Relaxed structures from a DFT study of an adlayer of NH on Ru(10-15)

They can include metastable forms and reference structures, such as a clean host or a free molecule. Learned potentials proposed many of the starting structures, and made any amorphous part.

A slab (H21N21Ru80), relaxed in rev-vdW-DF2 with the first 40 atoms held:
122
Lattice="12.5651 0 0 -1.1695 10.7792 0 0 0 22.5" pbc="T T F"
Ru 6.883 0.747 6
Ru 6.591 3.442 6
Ru 6.299 6.136 6
Ru 6.006 8.831 6
Ru 0.308 0.034 6.134
Ru 0.016 2.728 6.134
Ru -0.276 5.423 6.134
Ru -0.569 8.118 6.134
Ru 4.544 1.856 6.804
Ru 4.252 4.551 6.804
Ru 3.96 7.246 6.804
Ru 3.667 9.941 6.804
Ru 10.535 1.143 6.937
Ru 10.242 3.838 6.937
Ru 9.95 6.533 6.937
Ru 9.657 9.227 6.937
Ru 2.498 0.271 7.607
Ru 2.205 2.966 7.607
Ru 1.913 5.661 7.607
Ru 1.621 8.355 7.607
Ru 8.196 2.252 7.741
Ru 7.903 4.947 7.741
Ru 7.611 7.642 7.741
Ru 7.318 10.337 7.741
Ru 0.159 1.381 8.411
Ru -0.134 4.075 8.411
Ru -0.426 6.77 8.411
Ru -0.718 9.465 8.411
Ru 6.149 0.667 8.544
Ru 5.857 3.362 8.544
Ru 5.564 6.057 8.544
Ru 5.272 8.752 8.544
Ru 10.385 2.49 9.214
Ru 10.092 5.185 9.214
Ru 9.8 7.88 9.214
Ru 9.508 10.574 9.214
Ru 3.81 1.777 9.348
Ru 3.518 4.471 9.348
Ru 3.225 7.166 9.348
Ru 2.933 9.861 9.348
Ru 8.357 0.906 10.011
Ru 8.065 3.6 10.014
Ru 7.767 6.295 10.012
Ru 7.474 8.985 10.011
Ru 1.776 0.194 10.145
Ru 1.48 2.882 10.139
Ru 1.191 5.587 10.143
Ru 0.898 8.276 10.142
Ru 5.981 2.011 10.799
Ru 5.69 4.704 10.797
Ru 5.391 7.4 10.801
Ru 5.1 10.098 10.797
Ru 12.011 1.325 10.907
Ru 11.726 3.973 10.897
Ru 11.409 6.696 10.896
Ru 11.121 9.38 10.902
Ru 4.026 0.44 11.697
Ru 3.737 3.13 11.697
Ru 3.445 5.827 11.694
Ru 3.149 8.521 11.698
Ru 9.748 2.426 11.773
Ru 9.411 5.112 11.771
Ru 9.111 7.805 11.766
Ru 8.824 10.483 11.759
Ru 7.64 0.831 12.54
Ru 1.595 1.547 12.523
Ru 7.35 3.521 12.541
Ru 1.312 4.222 12.503
Ru 7.05 6.218 12.54
Ru 1.016 6.931 12.518
Ru 6.758 8.913 12.541
Ru 0.726 9.621 12.506
N 2.911 0.319 13.316
N 10.214 1.046 13.271
N 2.627 3.012 13.317
N 9.941 3.854 13.294
Ru 11.499 5.335 13.309
N 2.328 5.702 13.311
N 9.746 6.509 13.344
Ru 11.19 8.02 13.328
N 2.04 8.403 13.318
N 9.467 9.204 13.343
Ru 10.901 10.751 13.309
Ru 5.413 1.95 13.525
Ru 5.115 4.642 13.517
Ru 4.821 7.339 13.513
Ru 4.53 10.038 13.514
Ru 11.679 2.633 13.67
N 7.326 2.158 13.992
N 7.027 4.848 13.992
N 6.735 7.546 13.995
N 6.44 10.246 13.994
H 9.723 1.036 14.184
N 0.529 1.391 14.237
H 9.46 3.786 14.207
N 0.243 4.15 14.203
H 9.156 6.422 14.179
N -0.098 6.805 14.22
H 8.864 9.161 14.172
N -0.402 9.505 14.197
H 3.338 0.36 14.276
H 3.042 3.06 14.281
H 2.751 5.749 14.273
H 2.465 8.45 14.28
N 4.441 5.935 14.85
N 4.149 8.631 14.849
N 5.027 0.543 14.857
H 7.787 2.206 14.917
N 4.742 3.242 14.858
H 7.412 4.866 14.951
H 7.105 7.586 14.958
H 6.821 10.313 14.952
H 0.631 4.31 15.141
H 0.021 9.55 15.132
H 0.963 1.317 15.167
H 0.322 6.847 15.156
N 10.746 2.577 15.365
H 5.47 0.586 15.789
H 5.18 3.293 15.792
H 4.876 5.98 15.785
H 4.589 8.682 15.782
H 11.302 2.066 16.08

A slab (H21N21Ru80), relaxed in rev-vdW-DF2 with the first 40 atoms held:
122
Lattice="12.5651 0 0 -1.1695 10.7792 0 0 0 22.5" pbc="T T F"
Ru 6.883 0.747 6
Ru 6.591 3.442 6
Ru 6.299 6.136 6
Ru 6.006 8.831 6
Ru 0.308 0.034 6.134
Ru 0.016 2.728 6.134
Ru -0.276 5.423 6.134
Ru -0.569 8.118 6.134
Ru 4.544 1.856 6.804
Ru 4.252 4.551 6.804
Ru 3.96 7.246 6.804
Ru 3.667 9.941 6.804
Ru 10.535 1.143 6.937
Ru 10.242 3.838 6.937
Ru 9.95 6.533 6.937
Ru 9.657 9.227 6.937
Ru 2.498 0.271 7.607
Ru 2.205 2.966 7.607
Ru 1.913 5.661 7.607
Ru 1.621 8.355 7.607
Ru 8.196 2.252 7.741
Ru 7.903 4.947 7.741
Ru 7.611 7.642 7.741
Ru 7.318 10.337 7.741
Ru 0.159 1.381 8.411
Ru -0.134 4.075 8.411
Ru -0.426 6.77 8.411
Ru -0.718 9.465 8.411
Ru 6.149 0.667 8.544
Ru 5.857 3.362 8.544
Ru 5.564 6.057 8.544
Ru 5.272 8.752 8.544
Ru 10.385 2.49 9.214
Ru 10.092 5.185 9.214
Ru 9.8 7.88 9.214
Ru 9.508 10.574 9.214
Ru 3.81 1.777 9.348
Ru 3.518 4.471 9.348
Ru 3.225 7.166 9.348
Ru 2.933 9.861 9.348
Ru 8.358 0.905 10.012
Ru 8.065 3.6 10.012
Ru 7.768 6.295 10.014
Ru 7.473 8.985 10.01
Ru 1.775 0.192 10.145
Ru 1.48 2.883 10.14
Ru 1.191 5.585 10.143
Ru 0.898 8.277 10.142
Ru 5.98 2.009 10.799
Ru 5.69 4.705 10.796
Ru 5.39 7.399 10.801
Ru 5.101 10.099 10.797
Ru 12.01 1.327 10.909
Ru 11.725 3.974 10.896
Ru 11.41 6.696 10.898
Ru 11.121 9.379 10.9
Ru 4.026 0.439 11.697
Ru 3.737 3.131 11.697
Ru 3.445 5.826 11.694
Ru 3.149 8.521 11.698
Ru 9.746 2.425 11.773
Ru 9.41 5.111 11.771
Ru 9.111 7.804 11.766
Ru 8.824 10.482 11.759
Ru 7.64 0.831 12.541
Ru 1.596 1.545 12.52
Ru 7.349 3.52 12.54
Ru 1.311 4.221 12.504
Ru 7.051 6.218 12.54
Ru 1.016 6.931 12.515
Ru 6.757 8.913 12.541
Ru 0.725 9.619 12.511
N 2.911 0.319 13.316
N 10.218 1.046 13.27
N 2.626 3.011 13.317
N 9.941 3.853 13.296
Ru 11.498 5.331 13.312
N 2.327 5.702 13.31
N 9.747 6.511 13.343
Ru 11.19 8.024 13.328
N 2.041 8.402 13.319
N 9.464 9.204 13.345
Ru 10.904 10.742 13.308
Ru 5.413 1.95 13.526
Ru 5.115 4.642 13.517
Ru 4.82 7.339 13.512
Ru 4.531 10.038 13.514
Ru 11.679 2.635 13.666
N 7.326 2.159 13.991
N 7.027 4.847 13.992
N 6.735 7.546 13.995
N 6.441 10.246 13.994
H 9.732 1.039 14.187
N 0.527 1.39 14.231
H 9.457 3.783 14.207
N 0.244 4.149 14.206
H 9.158 6.425 14.178
N -0.099 6.804 14.214
H 8.863 9.16 14.175
N -0.4 9.503 14.205
H 3.339 0.36 14.276
H 3.042 3.06 14.281
H 2.751 5.748 14.271
H 2.467 8.449 14.281
N 4.439 5.934 14.848
N 5.028 0.543 14.857
H 7.79 2.206 14.915
N 4.741 3.242 14.86
N 4.149 8.631 14.851
H 7.412 4.864 14.95
H 7.105 7.586 14.958
H 6.824 10.314 14.951
H 0.631 4.302 15.146
H 0.023 9.546 15.14
H 0.96 1.315 15.161
H 0.32 6.844 15.151
N 10.743 2.566 15.362
H 5.466 0.584 15.791
H 5.184 3.293 15.791
H 4.868 5.98 15.786
H 4.594 8.682 15.782
H 11.307 2.061 16.077

A slab (H21N21Ru80), relaxed in rev-vdW-DF2 with the first 40 atoms held:
122
Lattice="12.5651 0 0 -1.1695 10.7792 0 0 0 22.5" pbc="T T F"
Ru 6.883 0.747 6
Ru 6.591 3.442 6
Ru 6.299 6.136 6
Ru 6.006 8.831 6
Ru 0.308 0.034 6.134
Ru 0.016 2.728 6.134
Ru -0.276 5.423 6.134
Ru -0.569 8.118 6.134
Ru 4.544 1.856 6.804
Ru 4.252 4.551 6.804
Ru 3.96 7.246 6.804
Ru 3.667 9.941 6.804
Ru 10.535 1.143 6.937
Ru 10.242 3.838 6.937
Ru 9.95 6.533 6.937
Ru 9.657 9.227 6.937
Ru 2.498 0.271 7.607
Ru 2.205 2.966 7.607
Ru 1.913 5.661 7.607
Ru 1.621 8.355 7.607
Ru 8.196 2.252 7.741
Ru 7.903 4.947 7.741
Ru 7.611 7.642 7.741
Ru 7.318 10.337 7.741
Ru 0.159 1.381 8.411
Ru -0.134 4.075 8.411
Ru -0.426 6.77 8.411
Ru -0.718 9.465 8.411
Ru 6.149 0.667 8.544
Ru 5.857 3.362 8.544
Ru 5.564 6.057 8.544
Ru 5.272 8.752 8.544
Ru 10.385 2.49 9.214
Ru 10.092 5.185 9.214
Ru 9.8 7.88 9.214
Ru 9.508 10.574 9.214
Ru 3.81 1.777 9.348
Ru 3.518 4.471 9.348
Ru 3.225 7.166 9.348
Ru 2.933 9.861 9.348
Ru 8.337 0.903 9.994
Ru 8.061 3.594 10.01
Ru 7.761 6.293 10.006
Ru 7.468 8.973 10.012
Ru 1.766 0.208 10.148
Ru 1.481 2.853 10.129
Ru 1.196 5.617 10.129
Ru 0.913 8.261 10.147
Ru 5.99 1.99 10.827
Ru 5.672 4.702 10.804
Ru 5.386 7.404 10.798
Ru 5.104 10.116 10.835
Ru 12.014 1.284 10.873
Ru 11.417 6.697 10.885
Ru 11.113 9.42 10.911
Ru 11.705 4.008 10.956
Ru 4.01 0.437 11.701
Ru 9.729 2.445 11.741
Ru 3.724 3.123 11.703
Ru 3.428 5.827 11.708
Ru 3.137 8.523 11.707
Ru 8.843 10.428 11.679
Ru 9.401 5.105 11.765
Ru 9.104 7.81 11.778
Ru 1.298 4.239 12.393
Ru 1.549 1.539 12.525
Ru 7.044 6.209 12.546
Ru 0.998 6.908 12.516
Ru 0.684 9.638 12.478
Ru 7.337 3.527 12.558
Ru 6.755 8.887 12.56
Ru 7.76 0.824 12.656
N 9.771 0.99 13.057
N 2.871 0.32 13.312
N 2.552 3.034 13.308
N 10.036 3.801 13.289
N 2.279 5.66 13.32
N 9.716 6.501 13.334
Ru 11.19 7.973 13.284
N 1.984 8.414 13.312
Ru 11.865 2.813 13.371
Ru 11.499 5.302 13.41
N 9.482 9.149 13.358
Ru 5.407 1.937 13.521
Ru 5.1 4.643 13.505
Ru 4.808 7.329 13.509
Ru 4.532 10.034 13.531
Ru 11.729 0.144 13.652
N 7.297 2.175 14.034
N 7.012 4.851 14.007
N 6.721 7.526 14.009
N 6.432 10.192 14.039
N -0.542 9.602 14.089
N 0.48 1.518 14.224
H 9.551 3.722 14.192
H 9.132 6.446 14.176
N -0.067 6.799 14.233
H 8.909 9.052 14.211
H 3.289 0.361 14.273
H 3.003 3.08 14.258
H 2.723 5.712 14.275
H 2.428 8.451 14.266
N 4.689 3.231 14.826
N 4.396 5.923 14.834
N 4.11 8.615 14.836
N 5.022 0.542 14.857
N 11.902 4.056 14.933
H 7.697 2.217 14.983
H 7.387 4.895 14.968
H 7.105 7.578 14.966
H -0.108 9.576 15.023
H 6.912 10.232 14.953
H 0.887 1.636 15.161
H 0.373 6.826 15.16
H 0.265 4.197 15.366
N 9.714 10.728 15.525
H 5.447 0.593 15.797
H 5.085 3.282 15.778
H 4.811 5.968 15.779
H 4.515 8.648 15.785
H 10.646 0.894 15.855
H 10.419 10.384 16.192

A slab (H22N22Ru80), relaxed in rev-vdW-DF2 with the first 40 atoms held:
124
Lattice="12.5651 0 0 -1.1695 10.7792 0 0 0 22.5" pbc="T T F"
Ru 6.883 0.747 6
Ru 6.591 3.442 6
Ru 6.299 6.136 6
Ru 6.006 8.831 6
Ru 0.308 0.034 6.134
Ru 0.016 2.728 6.134
Ru -0.276 5.423 6.134
Ru -0.569 8.118 6.134
Ru 4.544 1.856 6.804
Ru 4.252 4.551 6.804
Ru 3.96 7.246 6.804
Ru 3.667 9.941 6.804
Ru 10.535 1.143 6.937
Ru 10.242 3.838 6.937
Ru 9.95 6.533 6.937
Ru 9.657 9.227 6.937
Ru 2.498 0.271 7.607
Ru 2.205 2.966 7.607
Ru 1.913 5.661 7.607
Ru 1.621 8.355 7.607
Ru 8.196 2.252 7.741
Ru 7.903 4.947 7.741
Ru 7.611 7.642 7.741
Ru 7.318 10.337 7.741
Ru 0.159 1.381 8.411
Ru -0.134 4.075 8.411
Ru -0.426 6.77 8.411
Ru -0.718 9.465 8.411
Ru 6.149 0.667 8.544
Ru 5.857 3.362 8.544
Ru 5.564 6.057 8.544
Ru 5.272 8.752 8.544
Ru 10.385 2.49 9.214
Ru 10.092 5.185 9.214
Ru 9.8 7.88 9.214
Ru 9.508 10.574 9.214
Ru 3.81 1.777 9.348
Ru 3.518 4.471 9.348
Ru 3.225 7.166 9.348
Ru 2.933 9.861 9.348
Ru 8.354 0.912 10.015
Ru 8.056 3.595 10.024
Ru 7.769 6.302 10.015
Ru 7.471 8.985 10.024
Ru 1.744 0.183 10.12
Ru 1.441 2.898 10.109
Ru 1.159 5.573 10.12
Ru 0.857 8.287 10.108
Ru 5.669 4.703 10.735
Ru 5.085 10.093 10.735
Ru 5.966 2.011 10.752
Ru 5.381 7.4 10.752
Ru 12.026 1.325 10.913
Ru 11.721 3.972 10.888
Ru 11.441 6.715 10.913
Ru 11.136 9.362 10.888
Ru 3.62 3.099 11.545
Ru 3.035 8.489 11.545
Ru 3.907 0.458 11.602
Ru 3.323 5.848 11.602
Ru 9.418 5.123 11.82
Ru 8.834 10.513 11.82
Ru 9.701 2.41 11.996
Ru 9.117 7.799 11.996
Ru 1.603 1.585 12.407
Ru 1.019 6.974 12.407
Ru 7.596 0.801 12.548
Ru 7.011 6.19 12.548
Ru 7.292 3.551 12.565
Ru 6.707 8.941 12.565
Ru 1.445 4.253 12.688
Ru 0.861 9.642 12.688
Ru 11.622 5.337 13.147
Ru 11.037 10.727 13.147
N 10.234 3.909 13.344
N 9.65 9.298 13.344
N 10.553 1.05 13.376
Ru 11.958 2.631 13.427
N 4.259 3.095 13.365
N 9.969 6.439 13.376
Ru 11.373 8.02 13.427
N 3.674 8.486 13.366
N 4.48 0.595 13.46
N 8.376 2.271 13.539
N 3.895 5.984 13.46
N 7.791 7.66 13.539
Ru 5.214 4.67 13.57
Ru 4.629 10.06 13.57
Ru 5.65 2.012 13.998
Ru 5.065 7.402 13.997
N 7.108 4.881 14.057
N 6.524 10.271 14.057
H 10.007 0.941 14.241
H 9.673 3.907 14.208
H 9.422 6.331 14.241
H 9.089 9.296 14.208
N 1.951 4.338 14.264
N 1.366 9.728 14.263
N 2.249 1.667 14.474
H 8.599 2.286 14.548
H 2.976 2.392 14.531
N 1.664 7.057 14.475
H 8.014 7.676 14.548
H 2.39 7.783 14.533
H 2.665 0.77 14.763
H 2.082 6.16 14.763
H 7.499 4.94 15.008
H 6.915 10.329 15.008
H 1.484 1.96 15.095
N 12.227 2.649 15.1
H 0.898 7.347 15.095
N 11.642 8.038 15.1
N 11.951 5.303 15.297
N 11.367 10.692 15.297
H 0.363 5.012 15.461
H -0.221 10.402 15.461
H 12.361 0.851 15.704
N 6.199 2.059 15.712
H 11.775 6.241 15.704
N 5.615 7.448 15.711
H 11.386 4.582 15.763
H 10.802 9.972 15.763
H 5.779 2.727 16.383
H 5.2 8.12 16.38
